Relaxed structures from a DFT study of Fe on In's site at the antiphase boundary on (110) in InAs (F-43m)

They can include metastable forms and reference structures, such as a clean host or a free molecule. Learned potentials proposed many of the starting structures, and made any amorphous part.

A guest at one site (As64FeIn63, net moment 5 μB), relaxed in r2SCAN:
128
Lattice="8.6396 -6.1091 0 8.6396 6.1091 0 0 0 34.6394" pbc="T T T"
As 4.334 -1.259 1.028
As 8.64 -1.251 1.014
As 12.946 -1.259 1.028
In 6.496 -2.802 1.112
In 10.785 -2.802 1.112
In 6.509 3.38 1.108
In 10.771 3.38 1.108
As 8.64 4.977 1.18
Fe 8.64 -5.804 3.174
As 6.617 -4.403 3.241
As 10.663 -4.403 3.241
In 4.285 0.3 3.157
In 8.64 0.288 3.155
In 12.995 0.3 3.157
As 6.469 1.811 3.243
As 10.812 1.811 3.243
As 8.64 4.977 5.155
As 4.335 -1.24 5.296
As 8.64 -1.232 5.306
As 12.945 -1.24 5.296
In 6.495 -2.774 5.352
In 10.786 -2.775 5.353
In 6.504 3.404 5.366
In 10.777 3.404 5.367
In 8.64 -5.986 7.499
As 6.479 -4.402 7.506
As 10.802 -4.402 7.506
In 4.34 0.148 7.549
In 12.942 0.148 7.549
As 6.492 1.742 7.501
As 10.789 1.742 7.502
In 8.64 0.148 7.562
In 4.332 -1.67 9.638
In 8.64 -1.679 9.639
In 12.949 -1.67 9.638
In 8.641 4.431 9.617
As 6.483 -3.262 9.681
As 10.798 -3.262 9.681
As 6.476 2.863 9.684
As 10.805 2.863 9.684
In 2.162 1.211 11.822
In 6.482 1.214 11.823
In 10.8 1.214 11.823
In 15.119 1.21 11.822
As 4.323 -0.308 11.907
As 8.641 -0.309 11.905
As 12.958 -0.308 11.907
As 8.641 5.801 11.886
As 6.482 -3.345 13.982
As 10.8 -3.345 13.982
As 6.481 2.766 13.982
As 10.801 2.766 13.982
In 4.323 -1.817 14.07
In 8.641 -1.816 14.07
In 12.959 -1.817 14.07
In 8.641 4.294 14.057
As 4.322 -0.287 16.223
As 8.641 -0.288 16.224
As 12.96 -0.287 16.223
In 2.161 1.24 16.153
In 6.481 1.242 16.154
In 10.8 1.242 16.154
In 15.121 1.24 16.153
As 8.641 5.82 16.216
As 6.481 -3.343 18.32
As 10.8 -3.343 18.32
As 6.48 2.768 18.32
As 10.801 2.768 18.32
In 4.322 -1.813 18.391
In 8.641 -1.814 18.392
In 12.96 -1.813 18.391
In 8.641 4.296 18.387
In 2.161 1.238 20.475
In 6.481 1.239 20.475
In 10.8 1.239 20.475
In 15.121 1.238 20.475
As 4.321 -0.289 20.561
As 8.641 -0.289 20.561
As 12.96 -0.289 20.561
As 8.641 5.819 20.56
As 6.481 -3.363 22.639
As 10.8 -3.363 22.639
As 6.481 2.748 22.639
As 10.801 2.748 22.639
In 4.322 -1.842 22.722
In 8.641 -1.842 22.722
In 12.96 -1.842 22.722
In 8.641 4.269 22.724
As 4.321 -0.196 24.86
As 8.641 -0.196 24.86
As 12.96 -0.196 24.86
In 2.161 1.383 24.908
In 6.481 1.384 24.908
In 10.801 1.384 24.908
In 15.12 1.383 24.908
As 8.641 5.912 24.866
In 6.481 -2.908 26.994
In 10.799 -2.908 26.994
As 4.321 -1.328 27.04
As 8.64 -1.327 27.04
As 12.959 -1.328 27.04
In 6.48 3.202 26.995
In 10.8 3.202 26.995
As 8.64 4.781 27.048
In 8.64 -5.794 29.196
In 4.323 0.317 29.18
In 8.64 0.318 29.18
In 12.957 0.317 29.18
As 6.48 -4.275 29.26
As 10.801 -4.275 29.26
As 6.481 1.841 29.264
As 10.799 1.841 29.264
As 4.327 -1.233 31.34
As 8.64 -1.241 31.335
As 12.954 -1.233 31.34
In 6.48 -2.769 31.425
In 10.8 -2.769 31.425
In 6.479 3.352 31.427
In 10.801 3.352 31.427
As 8.64 4.878 31.366
In 4.338 0.289 33.515
In 8.64 0.291 33.499
In 12.942 0.289 33.515
In 8.64 -5.832 33.557
As 6.475 -4.306 33.573
As 10.805 -4.306 33.573
As 6.493 1.834 33.585
As 10.788 1.834 33.585

A guest at one site (As64FeIn63, net moment 5 μB), relaxed in r2SCAN:
128
Lattice="8.6396 -6.1091 0 8.6396 6.1091 0 0 0 34.6394" pbc="T T T"
As 8.64 -1.252 1.024
As 4.327 -1.248 1.027
As 12.953 -1.248 1.027
In 6.482 -2.783 1.097
In 10.798 -2.783 1.097
In 6.479 3.337 1.097
In 10.801 3.337 1.097
As 8.64 4.863 1.056
In 8.64 -5.847 3.232
In 4.337 0.284 3.18
In 8.64 0.276 3.176
In 12.944 0.284 3.18
As 6.478 -4.317 3.263
As 10.802 -4.317 3.263
As 6.494 1.823 3.271
As 10.786 1.823 3.271
As 4.335 -1.243 5.329
As 8.64 -1.248 5.328
As 12.945 -1.243 5.329
In 6.488 -2.783 5.431
In 10.792 -2.783 5.431
In 6.488 3.382 5.431
In 10.792 3.383 5.431
As 8.64 4.949 5.494
Fe 8.641 -5.798 7.419
As 6.464 1.714 7.532
As 10.817 1.714 7.532
As 6.572 -4.468 7.553
As 10.709 -4.468 7.553
In 4.301 0.132 7.585
In 8.641 0.142 7.578
In 12.98 0.132 7.585
In 8.64 4.576 9.435
As 6.492 -3.273 9.693
As 10.788 -3.273 9.693
In 4.32 -1.698 9.653
In 8.64 -1.677 9.66
In 12.96 -1.698 9.653
As 6.519 2.897 9.673
As 10.761 2.897 9.673
In 2.15 1.205 11.834
In 6.49 1.24 11.812
In 10.791 1.24 11.813
In 15.131 1.205 11.833
As 8.64 5.787 11.831
As 4.333 -0.294 11.9
As 8.64 -0.293 11.913
As 12.948 -0.294 11.9
As 6.481 -3.339 13.983
As 10.799 -3.339 13.983
As 6.476 2.781 13.977
As 10.804 2.781 13.977
In 8.64 4.301 14.024
In 4.328 -1.803 14.062
In 8.64 -1.811 14.069
In 12.953 -1.803 14.062
In 6.481 1.252 16.146
In 10.8 1.252 16.146
As 4.323 -0.279 16.219
As 8.64 -0.278 16.22
As 12.958 -0.279 16.219
In 2.159 1.245 16.15
In 15.122 1.245 16.15
As 8.64 5.823 16.193
As 6.482 -3.338 18.316
As 10.799 -3.338 18.316
As 6.48 2.774 18.314
As 10.801 2.774 18.314
In 4.323 -1.808 18.383
In 8.64 -1.807 18.385
In 12.958 -1.808 18.383
In 8.64 4.303 18.368
In 2.16 1.24 20.468
In 6.481 1.243 20.467
In 10.8 1.243 20.467
In 15.121 1.24 20.468
As 8.64 5.821 20.546
As 4.321 -0.285 20.555
As 8.64 -0.285 20.556
As 12.959 -0.285 20.555
As 6.481 -3.362 22.632
As 10.8 -3.362 22.632
As 6.48 2.749 22.631
As 10.8 2.749 22.631
In 4.321 -1.841 22.713
In 8.64 -1.841 22.714
In 12.959 -1.841 22.713
In 8.64 4.269 22.71
As 4.321 -0.198 24.853
As 8.64 -0.198 24.853
As 12.96 -0.198 24.853
In 2.16 1.381 24.899
In 6.48 1.382 24.898
In 10.8 1.382 24.898
In 15.12 1.381 24.899
As 8.64 5.91 24.853
In 6.481 -2.912 26.986
In 10.8 -2.912 26.986
As 4.321 -1.331 27.032
As 8.64 -1.331 27.032
As 12.96 -1.331 27.032
In 6.48 3.198 26.985
In 10.8 3.198 26.985
As 8.64 4.778 27.034
In 8.64 -5.8 29.177
In 4.321 0.312 29.17
In 8.64 0.312 29.17
In 12.959 0.312 29.17
As 6.481 -4.279 29.253
As 10.8 -4.279 29.253
As 6.481 1.833 29.253
As 10.8 1.833 29.253
As 4.322 -1.244 31.329
As 8.64 -1.243 31.329
As 12.959 -1.244 31.329
As 8.64 4.868 31.343
In 6.481 -2.772 31.417
In 10.799 -2.772 31.417
In 6.481 3.34 31.417
In 10.799 3.34 31.417
In 8.64 -5.83 33.52
In 4.324 0.278 33.499
In 8.64 0.28 33.499
In 12.957 0.278 33.499
As 6.479 -4.305 33.569
As 10.802 -4.305 33.569
As 6.481 1.81 33.57
As 10.8 1.81 33.57

A guest at one site (As64FeIn63, net moment 5 μB), relaxed in r2SCAN:
128
Lattice="8.6396 -6.1091 0 8.6396 6.1091 0 0 0 34.6394" pbc="T T T"
As 8.635 -1.259 1.033
As 12.965 -1.259 1.033
As 4.309 -1.228 1.037
As 8.651 4.881 1.037
In 6.462 -2.773 1.107
In 10.8 -2.783 1.14
In 6.497 3.336 1.107
In 10.8 3.339 1.091
In 8.669 -5.786 3.184
In 4.291 0.323 3.184
In 8.655 0.253 3.2
In 12.944 0.253 3.2
As 6.466 -4.319 3.264
As 6.493 1.79 3.264
As 10.8 1.803 3.252
As 10.8 -4.202 3.4
As 8.79 -1.349 5.308
As 12.811 -1.349 5.308
As 4.337 -1.228 5.316
As 8.624 4.881 5.316
Fe 10.8 -2.752 5.393
In 6.521 -2.732 5.395
In 6.44 3.377 5.395
In 10.8 3.372 5.394
As 10.8 -4.271 7.407
In 8.686 -5.922 7.547
As 6.478 -4.404 7.505
In 8.65 0.114 7.529
In 12.95 0.114 7.529
In 4.274 0.187 7.547
As 6.482 1.705 7.505
As 10.8 1.712 7.513
In 4.302 -1.655 9.629
In 8.635 -1.677 9.636
In 12.966 -1.677 9.636
In 8.66 4.454 9.629
As 10.801 -3.251 9.65
As 6.46 -3.247 9.671
As 6.502 2.863 9.671
As 10.801 2.852 9.685
In 2.161 1.218 11.803
In 6.489 1.226 11.815
In 10.801 1.21 11.823
In 15.112 1.226 11.816
As 4.326 -0.294 11.899
As 8.639 -0.307 11.902
As 12.963 -0.307 11.902
As 8.636 5.815 11.899
As 6.48 -3.337 13.98
As 10.801 -3.34 13.969
As 6.483 2.772 13.98
As 10.801 2.773 13.977
In 4.322 -1.808 14.062
In 8.642 -1.812 14.066
In 12.961 -1.812 14.066
In 8.641 4.301 14.062
In 2.161 1.248 16.143
In 6.483 1.246 16.15
In 10.801 1.249 16.149
In 15.119 1.246 16.15
As 4.321 -0.281 16.218
As 8.643 -0.283 16.22
As 12.959 -0.282 16.22
As 8.641 5.828 16.218
As 6.481 -3.337 18.317
As 10.801 -3.339 18.314
As 6.481 2.772 18.317
As 10.801 2.773 18.317
In 4.321 -1.808 18.386
In 8.642 -1.809 18.387
In 12.96 -1.809 18.387
In 8.641 4.301 18.386
In 2.161 1.242 20.47
In 6.482 1.243 20.471
In 10.801 1.242 20.471
In 15.12 1.243 20.471
As 4.322 -0.285 20.557
As 8.641 -0.286 20.558
As 12.961 -0.286 20.558
As 8.641 5.824 20.557
As 6.481 -3.36 22.635
As 10.801 -3.361 22.636
As 6.481 2.749 22.635
As 10.801 2.749 22.635
In 4.321 -1.839 22.717
In 8.641 -1.84 22.718
In 12.96 -1.84 22.718
In 8.641 4.27 22.717
As 4.321 -0.196 24.857
As 8.641 -0.198 24.858
As 12.96 -0.197 24.858
In 2.161 1.384 24.905
In 6.481 1.384 24.903
In 10.801 1.383 24.903
In 15.12 1.384 24.903
As 8.64 5.913 24.857
In 6.479 -2.91 26.991
In 10.8 -2.912 26.996
As 4.32 -1.329 27.036
As 8.64 -1.331 27.037
As 12.96 -1.331 27.037
In 6.481 3.199 26.991
In 10.8 3.199 26.99
As 8.641 4.78 27.036
In 8.641 -5.795 29.177
In 4.319 0.314 29.177
In 8.64 0.312 29.177
In 12.959 0.312 29.177
As 6.479 -4.277 29.258
As 10.8 -4.274 29.266
As 6.481 1.832 29.258
As 10.8 1.833 29.257
As 4.319 -1.239 31.336
As 8.639 -1.244 31.336
As 12.961 -1.244 31.336
As 8.641 4.87 31.336
In 6.477 -2.77 31.422
In 10.8 -2.769 31.436
In 6.483 3.34 31.422
In 10.8 3.339 31.422
In 8.639 -5.822 33.506
In 4.32 0.287 33.506
In 8.639 0.275 33.509
In 12.96 0.275 33.509
As 6.474 -4.297 33.576
As 10.8 -4.295 33.595
As 6.485 1.812 33.576
As 10.8 1.804 33.572

A guest at one site (As64FeIn63, net moment 5 μB), relaxed in r2SCAN:
128
Lattice="8.6396 -6.1091 0 8.6396 6.1091 0 0 0 34.6394" pbc="T T T"
As 8.783 -1.356 1.007
As 12.818 -1.356 1.006
As 4.334 -1.245 1.007
As 8.627 4.864 1.007
In 6.517 -2.76 1.076
Fe 10.8 -2.766 1.056
In 6.444 3.349 1.076
In 10.8 3.34 1.078
In 8.669 -5.78 3.124
As 10.8 -4.186 3.074
In 4.292 0.329 3.124
In 8.657 0.252 3.118
In 12.944 0.251 3.118
As 6.465 -4.314 3.222
As 6.496 1.795 3.222
As 10.8 1.803 3.234
In 10.8 -2.754 5.332
As 4.307 -1.199 5.284
As 8.636 -1.234 5.296
As 12.965 -1.235 5.296
As 8.654 4.91 5.284
In 6.462 -2.736 5.364
In 6.499 3.373 5.364
In 10.8 3.374 5.379
As 6.475 -4.378 7.509
As 10.8 -4.388 7.495
As 6.486 1.731 7.509
As 10.8 1.725 7.512
In 8.636 -5.959 7.556
In 8.64 0.143 7.556
In 12.96 0.144 7.556
In 4.324 0.151 7.556
In 4.321 -1.668 9.643
In 8.64 -1.672 9.643
In 12.961 -1.672 9.642
In 8.639 4.441 9.643
As 6.479 -3.25 9.69
As 10.8 -3.251 9.674
As 6.482 2.859 9.69
As 10.8 2.86 9.689
In 2.161 1.217 11.821
In 6.482 1.215 11.828
In 10.8 1.216 11.828
In 15.119 1.215 11.828
As 4.32 -0.303 11.911
As 8.641 -0.306 11.911
As 12.959 -0.306 11.91
As 8.64 5.806 11.911
As 6.48 -3.34 13.988
As 10.8 -3.341 13.985
As 6.481 2.769 13.988
As 10.8 2.769 13.988
In 4.32 -1.812 14.075
In 8.641 -1.813 14.075
In 12.96 -1.813 14.075
In 8.641 4.297 14.074
As 4.321 -0.284 16.229
As 8.641 -0.285 16.229
As 12.96 -0.285 16.229
In 2.161 1.245 16.157
In 6.481 1.245 16.158
In 10.8 1.244 16.159
In 15.119 1.245 16.158
As 8.64 5.826 16.229
As 6.48 -3.339 18.326
As 10.8 -3.34 18.327
As 6.481 2.77 18.326
As 10.8 2.77 18.326
In 4.32 -1.81 18.396
In 8.641 -1.811 18.396
In 12.96 -1.811 18.396
In 8.641 4.299 18.396
In 2.161 1.242 20.483
In 6.481 1.241 20.48
In 10.8 1.241 20.479
In 15.12 1.241 20.48
As 4.321 -0.286 20.567
As 8.641 -0.287 20.567
As 12.96 -0.287 20.567
As 8.64 5.823 20.567
As 6.48 -3.36 22.644
As 10.8 -3.361 22.649
As 6.481 2.749 22.643
As 10.8 2.749 22.643
In 4.32 -1.84 22.726
In 8.64 -1.84 22.727
In 12.96 -1.841 22.727
In 8.641 4.27 22.726
As 4.321 -0.195 24.865
As 8.641 -0.197 24.866
As 12.959 -0.198 24.866
In 2.161 1.384 24.919
In 6.482 1.384 24.911
In 10.8 1.384 24.911
In 15.118 1.384 24.911
As 8.64 5.914 24.866
In 6.478 -2.909 26.998
In 10.8 -2.911 27.013
As 4.32 -1.326 27.045
As 8.64 -1.331 27.045
As 12.961 -1.331 27.045
In 6.483 3.201 26.998
In 10.8 3.201 26.998
As 8.641 4.783 27.045
In 8.639 -5.789 29.184
In 4.323 0.32 29.184
In 8.64 0.31 29.187
In 12.961 0.31 29.187
As 6.475 -4.271 29.265
As 10.8 -4.273 29.284
As 6.487 1.838 29.265
As 10.8 1.83 29.262
As 8.636 -1.253 31.341
As 12.965 -1.252 31.341
As 4.31 -1.223 31.346
As 8.651 4.886 31.346
In 6.464 -2.765 31.433
In 6.497 3.344 31.433
In 10.8 3.344 31.42
In 10.8 -2.775 31.463
In 8.666 -5.79 33.512
In 4.295 0.319 33.512
In 8.655 0.251 33.525
In 12.946 0.252 33.525
As 6.467 -4.315 33.573
As 6.494 1.794 33.573
As 10.8 1.803 33.563
As 10.8 -4.204 33.702
